Relaxed crystal structures

RbLiFeTe2 (I-4m2), relaxed in r2SCAN:
{"group": "I-4m2", "cell": {"a": 4.479, "c": 14.886}, "sites": [["Rb", "2a", 0, 0, 0], ["Fe", "2c", 0, 0.5, 0.25], ["Li", "2d", 0, 0.5, 0.75], ["Te", "4e", 0, 0, 0.352]]}

LiFeTe2 (I-42d), relaxed in r2SCAN:
{"group": "I-42d", "cell": {"a": 6.356, "c": 11.659}, "sites": [["Li", "4a", 0, 0, 0], ["Fe", "4b", 0, 0, 0.5], ["Te", "8d", 0.2802, 0.25, 0.125]]}

LiFeRuI6 (P312), relaxed in r2SCAN:
{"group": "P312", "cell": {"a": 7.01, "c": 7.004}, "sites": [["Ru", "1a", 0, 0, 0], ["Fe", "1c", "1/3", "2/3", 0], ["Li", "1e", "2/3", "1/3", 0], ["I", "6l", 0.3084, 0.9841, 0.223]]}

LiFeTeBr (P4/nmm), relaxed in r2SCAN:
{"group": "P4/nmm", "origin": 2, "cell": {"a": 4.187, "c": 12.116}, "sites": [["Li", "2a", 0.75, 0.25, 0], ["Fe", "2b", 0.75, 0.25, 0.5], ["Te", "2c", 0.25, 0.25, 0.6317], ["Br", "2c", 0.25, 0.25, 0.1111]]}
